Relaxed structures: P-4m2 InGaP2(100) [zincblende (110)] on P42/mnm GeO2(110)

3 cells of InGaP2(100) on 4 of GeO2(110), with [001] along [001]; the film is strained by +4.1% and +0.7% in the plane and −0.9% along its normal. The learned potential PET-MAD placed the film on the substrate, for up to three pairs of terminations. DFT then relaxed up to 6 Å on each side of the interface, with the rest of the substrate held and the rest of the film rigid, and the same atoms of each slab alone.

The interface (18 Ga, 48 Ge, 18 In, 96 O and 36 P atoms), relaxed in r2SCAN+rVV10:
216
Lattice="5.7505 0 0 0 12.4438 0 0 0 56" pbc="T T F"
O 2.872 0.003 7.283
O 5.748 0.003 7.283
O 2.872 6.225 7.283
O 5.748 6.225 7.283
O 1.437 1.957 8.381
O 4.312 1.957 8.381
O 1.436 4.259 8.372
O 4.311 4.259 8.372
Ge 1.435 6.22 8.358
Ge 4.31 6.22 8.358
O 1.437 8.179 8.381
O 4.312 8.179 8.381
O 1.436 10.481 8.372
O 4.311 10.481 8.372
Ge 1.435 12.442 8.358
Ge 4.31 12.442 8.358
Ge 2.874 3.109 8.668
Ge 5.749 3.109 8.668
Ge 2.874 9.331 8.668
Ge 5.749 9.331 8.668
O 0 6.217 9.723
O 2.876 6.217 9.723
O 0 12.438 9.723
O 2.876 12.438 9.723
O 2.875 3.111 10.465
O 5.75 3.111 10.465
O 2.875 9.333 10.465
O 5.75 9.333 10.465
Ge 0 -0.001 11.596
Ge 2.875 -0.001 11.596
O 1.437 1.223 11.649
O 4.312 1.223 11.649
Ge 0 6.221 11.596
Ge 2.875 6.221 11.596
O 1.437 7.445 11.649
O 4.312 7.445 11.649
Ge 1.437 3.11 11.704
Ge 4.313 3.11 11.704
O 1.438 4.997 11.653
O 4.313 4.997 11.653
Ge 1.437 9.332 11.704
Ge 4.313 9.332 11.704
O 1.438 11.219 11.653
O 4.313 11.219 11.653
O 0 3.111 12.861
O 2.875 3.111 12.861
O 0 9.333 12.861
O 2.875 9.333 12.861
O 0 0 13.552
O 2.875 0 13.552
O 0 6.222 13.552
O 2.875 6.222 13.552
Ge 1.438 0 14.762
Ge 4.313 0 14.762
O 1.438 1.901 14.762
O 4.313 1.901 14.762
Ge 0 3.111 14.762
Ge 2.875 3.111 14.762
O 1.438 4.321 14.762
O 4.313 4.321 14.762
Ge 1.438 6.222 14.762
Ge 4.313 6.222 14.762
O 1.438 8.123 14.762
O 4.313 8.123 14.762
Ge 0 9.333 14.762
Ge 2.875 9.333 14.762
O 1.438 10.543 14.762
O 4.313 10.543 14.762
O 0 0 15.972
O 2.875 0 15.972
O 0 6.222 15.972
O 2.875 6.222 15.972
O 0 3.111 16.663
O 2.875 3.111 16.663
O 0 9.333 16.663
O 2.875 9.333 16.663
Ge 0 0 17.873
Ge 2.875 0 17.873
O 1.438 1.21 17.873
O 4.313 1.21 17.873
Ge 1.438 3.111 17.873
Ge 4.313 3.111 17.873
O 1.438 5.012 17.873
O 4.313 5.012 17.873
Ge 0 6.222 17.873
Ge 2.875 6.222 17.873
O 1.438 7.432 17.873
O 4.313 7.432 17.873
Ge 1.438 9.333 17.873
Ge 4.313 9.333 17.873
O 1.438 11.234 17.873
O 4.313 11.234 17.873
O 0 3.111 19.083
O 2.875 3.111 19.083
O 0 9.333 19.083
O 2.875 9.333 19.083
O 0 0 19.774
O 2.875 0 19.774
O 0 6.222 19.774
O 2.875 6.222 19.774
Ge 1.4 0.004 20.998
Ge 4.348 0.006 21.011
O 1.434 1.911 20.953
O 4.318 1.917 20.986
Ge 0.008 3.106 20.988
Ge 2.87 3.106 20.977
O 1.439 4.34 20.986
O 4.316 4.335 21.007
Ge 1.463 6.222 20.966
Ge 4.29 6.217 20.979
O 1.447 8.117 20.995
O 4.315 8.113 21.017
Ge 0.007 9.343 20.985
Ge 2.879 9.321 20.992
O 1.461 10.518 21.007
O 4.299 10.52 21.033
O 0.018 6.288 22.146
O 2.858 -0.001 22.184
O 0.005 12.42 22.18
O 2.863 6.237 22.258
O 2.832 3.094 22.848
O 0.015 3.104 22.902
O 0.029 9.296 22.89
O 2.87 9.282 23.015
Ge 0.014 6.233 23.912
Ge 2.866 0.036 23.986
Ge 4.273 3.073 24.027
O 4.377 5.02 24.029
O 4.303 1.181 24.12
Ge 4.383 9.356 24.119
O 1.41 1.192 24.241
Ge 1.405 3.082 24.188
O 1.357 5.024 24.209
Ge 1.411 9.351 24.188
O 4.255 11.229 24.194
Ge 2.892 6.142 24.279
O 1.436 7.389 24.323
O 4.374 7.398 24.286
O 1.504 11.243 24.296
Ge 5.742 12.411 24.766
O 2.881 3.253 25.235
O 0.014 9.348 25.347
O 5.619 3.086 25.364
O 2.958 9.31 25.463
P 3.426 5.619 26.709
P 3.236 1.072 26.898
Ga 4.511 3.131 26.945
P 3.464 9.664 27.003
Ga 4.783 11.829 27.087
Ga 4.474 7.578 27.407
In 1.806 5.394 28.713
P 0.254 3.35 28.843
In 1.803 1.28 28.902
In 1.725 9.623 28.884
P 0.354 7.49 29.015
P 0.295 11.669 29.037
P 3.357 5.418 30.788
P 3.391 9.57 30.831
P 3.394 1.317 30.881
Ga 4.699 3.376 30.85
Ga 4.647 7.481 30.915
Ga 4.631 11.669 30.915
In 1.796 1.279 32.837
P 0.28 3.355 32.835
In 1.796 5.427 32.837
P 0.28 7.503 32.835
In 1.796 9.575 32.837
P 0.28 11.651 32.835
P 3.396 1.271 34.81
Ga 4.681 3.347 34.809
P 3.396 5.419 34.81
Ga 4.681 7.495 34.809
P 3.396 9.567 34.81
Ga 4.681 11.643 34.809
In 1.796 1.279 36.783
P 0.28 3.355 36.782
In 1.796 5.427 36.783
P 0.28 7.503 36.782
In 1.796 9.575 36.783
P 0.28 11.651 36.782
P 3.396 1.271 38.756
Ga 4.681 3.347 38.755
P 3.396 5.419 38.756
Ga 4.681 7.495 38.755
P 3.396 9.567 38.756
Ga 4.681 11.643 38.755
In 1.796 1.279 40.73
P 0.28 3.355 40.728
In 1.796 5.427 40.73
P 0.28 7.503 40.728
In 1.796 9.575 40.73
P 0.28 11.651 40.728
P 3.396 1.271 42.703
Ga 4.681 3.347 42.702
P 3.396 5.419 42.703
Ga 4.681 7.495 42.702
P 3.396 9.567 42.703
Ga 4.681 11.643 42.702
In 1.786 1.275 44.655
P 0.254 3.349 44.679
In 1.786 5.423 44.655
P 0.254 7.497 44.679
In 1.786 9.571 44.655
P 0.254 11.645 44.679
P 3.382 1.274 46.681
Ga 4.669 3.348 46.687
P 3.382 5.422 46.681
Ga 4.669 7.496 46.687
P 3.382 9.57 46.681
Ga 4.669 11.644 46.687
In 1.396 1.274 48.219
In 1.396 5.422 48.219
In 1.396 9.57 48.219
P 0.093 3.347 48.758
P 0.093 7.495 48.758
P 0.093 11.643 48.758

The strained slab of P-4m2 InGaP2(100) [zincblende (110)] alone (18 Ga, 18 In and 36 P atoms), relaxed in r2SCAN+rVV10:
72
Lattice="5.7505 0 0 0 12.4438 0 0 0 35.84" pbc="T T F"
P 3.161 1.037 6.879
P 3.162 5.186 6.88
P 3.159 9.334 6.878
Ga 4.168 3.111 7.568
Ga 4.168 7.261 7.567
Ga 4.168 11.407 7.567
In 1.674 1.038 8.974
In 1.675 5.186 8.975
In 1.674 9.334 8.974
P 0.17 3.112 9.133
P 0.17 7.26 9.133
P 0.17 11.408 9.133
P 3.238 1.038 11.029
P 3.239 5.186 11.029
P 3.238 9.334 11.029
Ga 4.533 3.112 11.092
Ga 4.533 7.26 11.091
Ga 4.533 11.408 11.091
In 1.664 1.036 13.035
P 0.148 3.113 13.034
In 1.664 5.184 13.035
P 0.148 7.261 13.034
In 1.664 9.332 13.035
P 0.148 11.409 13.034
P 3.264 1.028 15.008
Ga 4.549 3.104 15.007
P 3.264 5.176 15.008
Ga 4.549 7.252 15.007
P 3.264 9.324 15.008
Ga 4.549 11.4 15.007
In 1.664 1.036 16.982
P 0.148 3.113 16.98
In 1.664 5.184 16.982
P 0.148 7.261 16.98
In 1.664 9.332 16.982
P 0.148 11.409 16.98
P 3.264 1.028 18.955
Ga 4.549 3.104 18.953
P 3.264 5.176 18.955
Ga 4.549 7.252 18.953
P 3.264 9.324 18.955
Ga 4.549 11.4 18.953
In 1.664 1.036 20.928
P 0.148 3.113 20.927
In 1.664 5.184 20.928
P 0.148 7.261 20.927
In 1.664 9.332 20.928
P 0.148 11.409 20.927
P 3.264 1.028 22.901
Ga 4.549 3.104 22.9
P 3.264 5.176 22.901
Ga 4.549 7.252 22.9
P 3.264 9.324 22.901
Ga 4.549 11.4 22.9
In 1.654 1.032 24.853
P 0.122 3.106 24.877
In 1.654 5.18 24.853
P 0.122 7.254 24.877
In 1.654 9.328 24.853
P 0.122 11.402 24.877
P 3.25 1.031 26.88
Ga 4.537 3.106 26.886
P 3.25 5.179 26.88
Ga 4.537 7.254 26.886
P 3.25 9.327 26.88
Ga 4.537 11.402 26.886
In 1.264 1.032 28.417
In 1.264 5.18 28.417
In 1.264 9.328 28.417
P 5.711 3.105 28.956
P 5.711 7.253 28.956
P 5.711 11.401 28.956

The strained slab of P-4m2 InGaP2(100) [zincblende (110)] alone (18 Ga, 18 In and 36 P atoms), relaxed in r2SCAN+rVV10:
72
Lattice="5.7505 0 0 0 12.4438 0 0 0 35.84" pbc="T T F"
P 3.202 2.076 6.892
P 3.203 6.225 6.893
P 3.202 10.373 6.893
In 4.506 0.003 7.429
In 4.506 4.15 7.429
In 4.506 8.299 7.429
P 0.747 0.003 8.96
Ga 2.038 2.077 8.95
P 0.747 4.151 8.961
Ga 2.038 6.225 8.95
P 0.747 8.298 8.961
Ga 2.037 10.373 8.95
In 4.893 0.003 10.977
P 3.363 2.077 10.966
In 4.893 4.151 10.977
P 3.363 6.225 10.967
In 4.893 8.299 10.977
P 3.363 10.373 10.966
P 0.748 0 12.941
Ga 2.033 2.076 12.94
P 0.748 4.148 12.941
Ga 2.033 6.224 12.94
P 0.748 8.296 12.941
Ga 2.033 10.372 12.94
In 4.898 0.008 14.914
P 3.382 2.084 14.913
In 4.898 4.156 14.914
P 3.382 6.232 14.913
In 4.898 8.304 14.914
P 3.382 10.38 14.913
P 0.748 0 16.887
Ga 2.033 2.076 16.886
P 0.748 4.148 16.887
Ga 2.033 6.224 16.886
P 0.748 8.296 16.887
Ga 2.033 10.372 16.886
In 4.898 0.008 18.861
P 3.382 2.084 18.859
In 4.898 4.156 18.861
P 3.382 6.232 18.859
In 4.898 8.304 18.861
P 3.382 10.38 18.859
P 0.748 0 20.834
Ga 2.033 2.076 20.833
P 0.748 4.148 20.834
Ga 2.033 6.224 20.833
P 0.748 8.296 20.834
Ga 2.033 10.372 20.833
In 4.898 0.008 22.808
P 3.382 2.084 22.806
In 4.898 4.156 22.808
P 3.382 6.232 22.806
In 4.898 8.304 22.808
P 3.382 10.38 22.806
Ga 2.015 2.087 24.748
Ga 2.015 6.235 24.748
Ga 2.015 10.383 24.748
P 0.718 0.012 24.809
P 0.718 4.16 24.809
P 0.718 8.308 24.809
P 3.4 2.086 26.709
P 3.4 6.234 26.709
P 3.4 10.382 26.709
In 4.904 0.012 26.861
In 4.904 4.16 26.861
In 4.904 8.307 26.861
Ga 1.669 2.085 28.291
Ga 1.669 6.233 28.291
Ga 1.669 10.381 28.291
P 0.642 0.009 28.957
P 0.642 4.157 28.957
P 0.642 8.305 28.957
